Relaxed structures from a DFT study of interstitial N at the perfect screw dislocation in Si (Fd-3m)

They can include metastable forms and reference structures, such as a clean host or a free molecule. Learned potentials proposed many of the starting structures, and made any amorphous part.

The defect in the dipole's cell (NSi576, charge -3), relaxed in r2SCAN:
577
Lattice="20.3435 -18.8596 1.9249 19.8426 18.8596 -1.9245 0 0 15.3992" pbc="T T T"
Si 28.893 9.813 -0.957
Si 13.284 8.969 -0.689
Si 26.661 9.064 -0.731
Si 13.279 6.613 -0.624
Si 15.504 9.775 -0.553
Si 24.418 13.007 -0.579
Si 17.764 5.875 -0.462
Si 24.443 5.92 -0.532
Si 19.983 6.681 -0.452
Si 19.976 9.038 -0.494
Si 22.199 9.843 -0.537
Si 15.503 12.134 -0.521
Si 22.194 12.201 -0.487
Si 17.723 12.935 -0.446
Si 17.791 3.521 -0.321
Si 17.702 15.291 -0.316
Si 19.915 16.105 -0.295
Si 13.568 -0.453 0.05
Si 15.734 0.361 -0.026
Si 39.055 0.384 0.012
Si 28.811 0.469 0.016
Si 19.853 18.457 -0.045
Si 5.598 0.443 0.08
Si 24.652 -3.507 0.394
Si 13.506 -2.812 0.363
Si 5.485 2.787 0.363
Si 34.5 3.458 0.384
Si 26.867 -2.689 0.532
Si 32.275 2.633 0.508
Si 11.319 -3.7 0.647
Si 7.716 3.511 0.614
Si 11.309 -6.019 0.719
Si 7.709 5.886 0.706
Si 29.144 -6.659 0.843
Si 30.018 6.658 0.844
Si 29.144 -9.025 0.92
Si 30.022 9.019 0.919
Si 9.057 -6.688 1.042
Si 9.925 9.02 0.969
Si 9.924 6.655 1.05
Si 31.352 -5.866 1.183
Si 27.787 3.618 1.235
Si 27.777 5.951 1.166
Si 12.16 9.771 1.188
Si 25.55 9.847 1.237
Si 31.331 -3.479 1.285
Si 12.202 2.682 1.347
Si 14.41 5.845 1.343
Si 25.548 12.211 1.299
Si 6.77 -2.665 1.373
Si 16.633 6.646 1.437
Si 23.327 6.703 1.403
Si 16.628 9.002 1.387
Si 23.322 9.061 1.37
Si 18.85 9.806 1.429
Si 14.379 12.919 1.39
Si 4.552 -3.489 1.496
Si 33.575 -2.795 1.528
N 29.405 0.132 1.545
Si 25.585 2.779 1.526
Si 14.423 3.487 1.49
Si 21.107 5.901 1.479
Si 18.843 12.162 1.471
Si 21.061 12.968 1.46
Si 10.284 -0.552 1.605
Si 18.916 2.734 1.636
Si 21.129 3.544 1.612
Si 21.035 15.322 1.6
Si 33.424 -0.453 1.802
Si 25.57 0.422 1.845
Si 23.385 -0.378 1.917
Si 2.2 0.419 1.907
Si 12.402 0.356 1.883
Si 18.989 0.384 1.903
Si 35.664 0.355 1.91
Si 16.783 -0.434 1.954
Si 6.677 -0.34 2.027
Si 19.153 -16.122 2.184
Si 21.365 -15.305 2.205
Si 21.287 -3.538 2.211
Si 16.834 -2.786 2.189
Si 21.345 -12.95 2.336
Si 19.091 -6.701 2.342
Si 14.621 -3.591 2.293
Si 23.501 -2.725 2.256
Si 35.642 2.7 2.26
Si 4.359 3.576 2.288
Si 16.873 -12.224 2.375
Si 23.564 -12.146 2.412
Si 16.873 -9.865 2.426
Si 23.567 -9.788 2.444
Si 19.095 -9.058 2.385
Si 14.633 -5.945 2.422
Si 21.31 -5.894 2.352
Si 14.649 -13.034 2.463
Si 25.797 -6.621 2.516
Si 10.156 -2.773 2.517
Si 12.412 -9.093 2.623
Si 25.788 -8.979 2.58
Si 12.418 -6.743 2.631
Si 28.044 -3.464 2.585
Si 31.146 3.476 2.561
Si 28.032 -5.838 2.708
Si 8.816 2.864 2.658
Si 31.154 5.838 2.697
Si 8.709 0.557 2.933
Si 28.896 9.823 2.897
Si 7.936 -5.867 3.033
Si 11.059 5.85 3.043
Si 32.503 -6.734 3.101
Si 28.872 0.556 3.074
Si 28.907 2.867 3.138
Si 26.67 6.699 3.144
Si 26.667 9.06 3.135
Si 7.947 -3.499 3.154
Si 30.24 -2.696 3.239
Si 11.064 3.485 3.186
Si 13.284 6.636 3.227
Si 13.279 8.997 3.159
Si 24.444 5.923 3.323
Si 15.506 9.782 3.295
Si 22.195 9.836 3.308
Si 15.501 12.139 3.324
Si 24.413 12.998 3.259
Si 34.709 -3.584 3.445
Si 24.463 3.567 3.447
Si 17.757 5.868 3.385
Si 19.978 6.675 3.393
Si 19.973 9.032 3.352
Si 22.191 12.194 3.358
Si 17.721 12.941 3.402
Si 36.924 -2.783 3.549
Si 3.402 -2.717 3.477
Si 15.563 2.696 3.472
Si 17.779 3.511 3.523
Si 17.7 15.298 3.534
Si 22.249 2.764 3.557
Si 19.913 16.108 3.557
Si 3.247 -0.377 3.82
Si 36.866 -0.428 3.777
Si 26.77 -0.332 3.791
Si 15.608 0.354 3.829
Si 22.303 0.412 3.821
Si 39.077 0.384 3.831
Si 19.838 18.458 3.822
Si 13.382 -0.46 3.929
Si 20.109 -0.403 3.853
Si 5.412 0.438 3.898
Si 32.478 0.35 3.881
Si 22.492 -16.092 4.105
Si 18.02 -15.349 4.139
Si 17.955 -3.57 4.128
Si 20.166 -2.755 4.105
Si 24.639 -3.493 4.247
Si 13.492 -2.804 4.211
Si 5.471 2.796 4.213
Si 18.001 -12.992 4.279
Si 24.686 -12.93 4.338
Si 20.222 -12.183 4.27
Si 20.219 -9.826 4.311
Si 15.758 -6.727 4.335
Si 22.439 -6.662 4.302
Si 17.976 -5.925 4.259
Si 34.516 3.484 4.251
Si 13.537 -12.243 4.436
Si 15.757 -9.084 4.367
Si 22.441 -9.02 4.353
Si 24.66 -5.854 4.398
Si 26.851 -2.663 4.373
Si 30.397 -0.549 4.385
Si 32.297 2.676 4.391
Si 26.909 -12.149 4.509
Si 13.539 -9.89 4.502
Si 26.913 -9.794 4.52
Si 11.26 -3.528 4.463
Si 7.658 3.682 4.498
Si 11.269 -5.904 4.556
Si 7.669 6.002 4.569
Si 29.151 -6.681 4.69
Si 30.018 6.648 4.688
Si 29.142 -9.04 4.766
Si 9.931 9.025 4.82
Si 30.02 9.011 4.765
Si 9.053 -6.673 4.899
Si 9.922 6.667 4.896
Si 31.403 -6.011 5.017
Si 27.795 5.901 5.046
Si 31.406 -3.689 5.081
Si 27.793 3.538 5.145
Si 12.164 9.77 5.063
Si 25.535 9.866 5.079
Si 25.534 12.221 5.148
Si 6.778 -2.698 5.191
Si 12.21 2.65 5.225
Si 14.408 5.833 5.189
Si 16.628 9 5.234
Si 23.316 9.063 5.22
Si 14.389 12.912 5.249
Si 4.556 -3.505 5.333
Si 14.43 3.47 5.343
Si 21.099 5.904 5.327
Si 16.631 6.641 5.286
Si 23.318 6.706 5.25
Si 18.851 9.806 5.276
Si 18.847 12.163 5.317
Si 21.067 12.972 5.307
Si 33.597 -2.808 5.38
Si 25.57 2.785 5.387
Si 21.045 15.329 5.446
Si 8.694 0.534 5.454
Si 18.906 2.736 5.48
Si 21.119 3.549 5.457
Si 6.576 -0.374 5.732
Si 33.677 -0.448 5.695
Si 18.971 0.384 5.726
Si 25.647 0.439 5.684
Si 16.78 -0.436 5.756
Si 23.437 -0.374 5.774
Si 2.2 0.417 5.801
Si 35.841 0.362 5.773
Si 12.301 0.324 5.874
Si 19.16 -16.125 6.025
Si 21.372 -15.314 6.05
Si 16.827 -2.786 6.029
Si 14.617 -3.594 6.138
Si 21.288 -3.533 6.066
Si 23.502 -2.719 6.115
Si 35.676 2.702 6.107
Si 4.356 3.574 6.144
Si 21.349 -12.958 6.183
Si 16.88 -12.213 6.229
Si 19.098 -9.052 6.236
Si 19.094 -6.696 6.195
Si 21.313 -5.888 6.204
Si 14.66 -13.018 6.325
Si 23.569 -12.155 6.261
Si 16.877 -9.856 6.278
Si 23.565 -9.8 6.292
Si 14.633 -5.949 6.263
Si 12.407 -9.091 6.446
Si 25.793 -9.018 6.424
Si 12.41 -6.733 6.434
Si 25.789 -6.657 6.36
Si 28.014 -3.509 6.411
Si 8.821 2.754 6.367
Si 31.124 3.472 6.433
Si 28.016 -5.874 6.549
Si 10.162 -2.879 6.507
Si 31.134 5.843 6.556
Si 28.892 9.816 6.741
Si 10.269 -0.572 6.782
Si 30.414 -0.621 6.802
Si 7.92 -5.864 6.89
Si 11.044 5.843 6.886
Si 32.513 -6.739 6.995
Si 7.914 -3.499 7.032
Si 30.271 -2.932 6.963
Si 11.031 3.476 7.008
Si 26.648 6.74 6.963
Si 13.288 8.961 7.007
Si 26.654 9.084 6.969
Si 28.911 2.752 7.068
Si 13.281 6.607 7.073
Si 15.507 9.771 7.146
Si 24.416 13.009 7.117
Si 17.762 5.877 7.236
Si 24.435 5.93 7.169
Si 19.98 6.683 7.245
Si 19.974 9.04 7.203
Si 22.197 9.845 7.159
Si 15.508 12.129 7.178
Si 22.192 12.204 7.211
Si 34.72 -3.593 7.297
Si 3.42 -2.717 7.319
Si 15.577 2.705 7.33
Si 24.442 3.575 7.299
Si 17.727 12.932 7.253
Si 36.931 -2.785 7.408
Si 22.231 2.767 7.404
Si 17.788 3.522 7.376
Si 17.709 15.288 7.385
Si 19.92 16.104 7.405
Si 32.447 0.318 7.601
Si 22.27 0.413 7.643
Si 13.566 -0.452 7.747
Si 3.372 -0.374 7.678
Si 20.068 -0.404 7.689
Si 26.658 -0.377 7.707
Si 36.9 -0.435 7.677
Si 15.732 0.363 7.669
Si 39.083 0.386 7.705
Si 19.861 18.456 7.658
Si 5.596 0.442 7.778
Si 22.488 -16.091 7.963
Si 18.042 -15.339 7.987
Si 17.943 -3.567 7.976
Si 20.153 -2.755 7.953
Si 28.776 0.533 7.998
Si 18.013 -12.985 8.127
Si 20.23 -12.179 8.117
Si 17.967 -5.923 8.109
Si 24.642 -3.508 8.094
Si 13.506 -2.811 8.062
Si 5.484 2.786 8.062
Si 34.529 3.47 8.089
Si 24.687 -12.931 8.197
Si 20.223 -9.825 8.159
Si 15.752 -9.084 8.218
Si 22.444 -9.021 8.201
Si 15.748 -6.726 8.186
Si 22.439 -6.665 8.151
Si 24.661 -5.866 8.243
Si 26.863 -2.701 8.237
Si 32.31 2.647 8.215
Si 13.523 -12.234 8.289
Si 11.319 -3.698 8.346
Si 7.716 3.508 8.314
Si 26.904 -12.135 8.407
Si 13.523 -9.869 8.35
Si 26.91 -9.785 8.397
Si 11.309 -6.018 8.418
Si 7.708 5.882 8.406
Si 29.15 -6.679 8.54
Si 30.016 6.669 8.543
Si 29.146 -9.041 8.619
Si 30.022 9.028 8.619
Si 9.057 -6.685 8.741
Si 9.927 9.011 8.671
Si 9.925 6.648 8.751
Si 31.379 -5.944 8.885
Si 27.753 3.681 8.935
Si 27.763 6.003 8.865
Si 12.167 9.745 8.894
Si 25.542 9.863 8.936
Si 31.382 -3.587 8.973
Si 12.202 2.683 9.048
Si 14.409 5.846 9.046
Si 25.544 12.223 8.998
Si 6.769 -2.664 9.072
Si 16.633 6.645 9.138
Si 23.319 6.712 9.101
Si 16.628 9.002 9.089
Si 23.318 9.069 9.07
Si 18.85 9.806 9.13
Si 14.388 12.907 9.094
Si 4.55 -3.487 9.194
Si 33.601 -2.813 9.228
Si 25.564 2.794 9.225
Si 14.423 3.488 9.191
Si 21.1 5.905 9.179
Si 18.843 12.162 9.174
Si 21.061 12.968 9.161
Si 10.284 -0.55 9.304
Si 18.907 2.736 9.335
Si 21.117 3.549 9.312
Si 21.034 15.322 9.303
Si 33.543 -0.463 9.514
Si 25.502 0.433 9.543
Si 23.334 -0.383 9.617
Si 2.205 0.418 9.608
Si 12.402 0.357 9.583
Si 18.972 0.386 9.604
Si 35.747 0.358 9.608
Si 16.772 -0.433 9.654
Si 6.674 -0.339 9.727
Si 19.162 -16.121 9.881
Si 21.37 -15.305 9.904
Si 21.279 -3.541 9.911
Si 16.831 -2.786 9.889
Si 21.347 -12.95 10.036
Si 19.09 -6.701 10.041
Si 14.619 -3.59 9.993
Si 23.49 -2.725 9.956
Si 35.663 2.702 9.964
Si 4.359 3.575 9.988
Si 16.881 -12.22 10.075
Si 23.565 -12.148 10.111
Si 16.875 -9.861 10.126
Si 23.566 -9.791 10.143
Si 19.097 -9.057 10.084
Si 14.633 -5.944 10.122
Si 21.309 -5.895 10.052
Si 14.659 -13.026 10.165
Si 25.793 -6.632 10.214
Si 10.156 -2.771 10.216
Si 12.413 -9.089 10.322
Si 25.787 -8.987 10.279
Si 12.418 -6.74 10.331
Si 28.043 -3.499 10.278
Si 31.157 3.486 10.255
Si 28.031 -5.867 10.402
Si 8.815 2.864 10.359
Si 31.152 5.85 10.396
Si 28.799 0.567 10.49
Si 8.708 0.557 10.633
Si 28.895 9.831 10.596
Si 7.935 -5.863 10.732
Si 11.059 5.849 10.746
Si 32.521 -6.77 10.812
Si 28.907 2.874 10.777
Si 26.656 6.731 10.841
Si 26.66 9.083 10.834
Si 7.947 -3.496 10.853
Si 30.272 -2.817 10.884
Si 11.064 3.483 10.888
Si 13.285 6.633 10.934
Si 13.28 8.995 10.872
Si 24.436 5.935 11.02
Si 15.507 9.78 11
Si 22.194 9.839 11.011
Si 15.501 12.136 11.032
Si 24.413 13 10.964
Si 24.448 3.581 11.146
Si 17.756 5.869 11.087
Si 19.977 6.677 11.096
Si 19.972 9.033 11.054
Si 22.19 12.196 11.061
Si 17.721 12.94 11.107
Si 34.719 -3.597 11.15
Si 3.401 -2.717 11.178
Si 15.561 2.697 11.175
Si 17.777 3.512 11.226
Si 17.697 15.297 11.242
Si 36.932 -2.788 11.251
Si 22.238 2.767 11.255
Si 19.91 16.108 11.262
Si 26.769 -0.336 11.415
Si 3.245 -0.377 11.525
Si 36.89 -0.434 11.493
Si 15.606 0.355 11.532
Si 22.274 0.415 11.521
Si 32.547 0.359 11.524
Si 39.092 0.384 11.539
Si 19.835 18.457 11.536
Si 13.38 -0.459 11.63
Si 20.088 -0.403 11.552
Si 5.411 0.438 11.601
Si 30.437 -0.583 11.689
Si 22.494 -16.093 11.805
Si 18.036 -15.344 11.84
Si 17.952 -3.571 11.828
Si 20.162 -2.755 11.805
Si 24.643 -3.486 11.939
Si 13.492 -2.803 11.912
Si 5.47 2.797 11.914
Si 34.524 3.486 11.947
Si 18.008 -12.988 11.979
Si 24.686 -12.932 12.039
Si 20.228 -12.179 11.97
Si 20.222 -9.823 12.011
Si 15.757 -6.727 12.035
Si 22.442 -6.658 12.001
Si 17.975 -5.926 11.959
Si 13.539 -12.241 12.135
Si 15.758 -9.083 12.067
Si 22.445 -9.017 12.053
Si 24.665 -5.85 12.095
Si 26.864 -2.664 12.06
Si 32.304 2.678 12.084
Si 26.909 -12.152 12.209
Si 13.538 -9.887 12.202
Si 26.912 -9.797 12.221
Si 11.26 -3.526 12.163
Si 7.657 3.683 12.199
Si 11.269 -5.901 12.255
Si 7.669 6.003 12.271
Si 29.149 -6.689 12.393
Si 30.019 6.657 12.385
Si 29.141 -9.046 12.466
Si 9.929 9.029 12.524
Si 30.02 9.018 12.462
Si 9.053 -6.666 12.598
Si 9.921 6.67 12.598
Si 31.404 -6.031 12.712
Si 27.794 5.909 12.714
Si 31.413 -3.714 12.785
Si 27.798 3.55 12.797
Si 12.158 9.784 12.771
Si 25.536 9.866 12.788
Si 6.778 -2.698 12.892
Si 12.211 2.65 12.927
Si 14.409 5.832 12.894
Si 16.629 9 12.938
Si 23.316 9.064 12.922
Si 25.535 12.221 12.853
Si 4.556 -3.503 13.035
Si 14.43 3.47 13.047
Si 21.1 5.904 13.029
Si 16.631 6.641 12.989
Si 23.319 6.707 12.955
Si 18.851 9.805 12.979
Si 18.847 12.163 13.021
Si 14.381 12.917 12.951
Si 21.067 12.972 13.01
Si 33.595 -2.81 13.073
Si 25.575 2.793 13.066
Si 21.045 15.329 13.149
Si 8.694 0.535 13.154
Si 18.907 2.736 13.182
Si 21.12 3.549 13.162
Si 25.655 0.448 13.339
Si 6.577 -0.373 13.433
Si 23.443 -0.373 13.443
Si 33.648 -0.45 13.401
Si 18.971 0.384 13.434
Si 16.78 -0.436 13.46
Si 2.198 0.416 13.508
Si 35.82 0.356 13.467
Si 12.302 0.324 13.577
Si 19.164 -16.125 13.729
Si 16.828 -2.786 13.73
Si 21.375 -15.313 13.752
Si 14.617 -3.594 13.838
Si 21.293 -3.53 13.763
Si 23.509 -2.715 13.812
Si 35.669 2.697 13.809
Si 4.356 3.576 13.845
Si 21.351 -12.958 13.885
Si 16.883 -12.212 13.928
Si 19.1 -9.05 13.936
Si 19.096 -6.694 13.894
Si 21.316 -5.887 13.904
Si 14.662 -13.016 14.024
Si 23.57 -12.154 13.961
Si 16.878 -9.855 13.978
Si 23.565 -9.799 13.992
Si 14.634 -5.948 13.963
Si 12.408 -9.087 14.145
Si 25.793 -9.016 14.123
Si 12.411 -6.73 14.133
Si 25.789 -6.655 14.059
Si 28.01 -3.502 14.102
Si 30.364 -0.596 14.107
Si 8.821 2.755 14.067
Si 31.116 3.485 14.12
Si 28.013 -5.867 14.245
Si 10.162 -2.879 14.208
Si 31.138 5.85 14.248
Si 10.269 -0.572 14.484
Si 7.92 -5.863 14.592
Si 30.253 -2.864 14.605
Si 11.043 5.846 14.587
Si 32.498 -6.718 14.71
Si 7.914 -3.499 14.733
Si 28.904 2.749 14.689
Si 11.03 3.478 14.708
Si 26.662 6.713 14.664
Si 34.704 -3.588 15.002
Si 3.42 -2.717 15.022
Si 15.58 2.703 15.032
Si 24.46 3.565 14.999
Si 36.916 -2.781 15.111
Si 22.245 2.763 15.101
Si 32.317 0.304 15.249
Si 26.663 -0.376 15.348
Si 22.303 0.41 15.341
Si 3.373 -0.374 15.381
Si 20.091 -0.402 15.388
Si 36.861 -0.431 15.388
Si 22.488 -16.09 15.666
Si 18.036 -15.342 15.687
Si 17.948 -3.565 15.675
Si 20.16 -2.754 15.652
Si 18.01 -12.988 15.828
Si 20.228 -12.18 15.817
Si 17.97 -5.921 15.809
Si 24.688 -12.928 15.898
Si 20.223 -9.825 15.859
Si 15.753 -9.081 15.918
Si 22.443 -9.021 15.901
Si 15.75 -6.724 15.885
Si 22.44 -6.665 15.851
Si 24.662 -5.863 15.942
Si 13.525 -12.228 15.986
Si 13.526 -9.865 16.049
Si 26.904 -12.129 16.107
Si 26.911 -9.777 16.098
